Cs2SnGeCl2Br4 (Cm)

This crystal was built from CsGeClBr2 (Cm; itself a constructed crystal) by making a 1 + 1 superlattice of Ge and Sn (001) planes ({001} on the underlying tetragonal axes).

How was it computed?
PBEsol: plane-wave DFT (VASP), gave the structure
HSE06: hybrid DFT (VASP), at the PBEsol geometry
MACE-MPA-0: machine-learned potential, relaxed for itself

Computing times, on virtual CPUs of a shared Intel Xeon server
Method | k-points | One run
PBEsol (VASP) | 5×5×3 | not given
r2SCAN (GPAW) | 5×5×3 | 6.9 min on 4 CPUs
TM (VASP) | 5×5×3 | not given
HSE06 (VASP) | 3×3×1 | not given
MACE-MPA-0 | n/a | under 1 s on 1 CPU
One run is the wall time to compute the 10-atom cell from scratch, at fixed geometry with those k-points, plus any analysis of its bands, orbitals and charges, which differs between methods.

A machine-learned potential finds that this structure, once disturbed, distorts and gains at least 6 meV per atom. The formation energy's elemental references include the Br2 molecule.

Where are the atoms?
{"space_group": "Cm (No. 8)", "abc_angstrom": [8.056, 7.998, 10.792], "angles": [90, 90.28, 90], "sites": [["Cl", "2a", 0.4881, 0, 0.0049], ["Cl", "2a", 0.499, 0, 0.5202], ["Sn", "2a", 0.4944, 0, 0.2466], ["Ge", "2a", 0.5111, 0, 0.7448], ["Br", "4b", 0.2436, 0.25, 0.2542], ["Br", "4b", 0.231, 0.2606, 0.7533], ["Cs", "2a", 0.998, 0, 0.9976], ["Cs", "2a", 0.9905, 0, 0.5083]]}

What is known of its stability?
At 0 K, MACE-MPA-0 finds a vibration that is very soft or unstable.

What does the calculation predict?
Property | Method and value
Band gap (eV) | PBEsol gives 0.31, HSE06 gives 0.77
Formation energy (eV/atom) | PBEsol gives −1.348, MACE-MPA-0 gives −1.399
Volume per atom (Å³) | PBEsol gives 34.77, MACE-MPA-0 gives 38.87
Bulk modulus (GPa) | MACE-MPA-0 gives 11
Harmonic-mean electron mass (m_e) | PBEsol gives 0.124

In PBEsol the gap is direct in this ordered cell; the valence edge is mainly Br p and Sn s; the conduction edge is mainly Ge p and Sn p.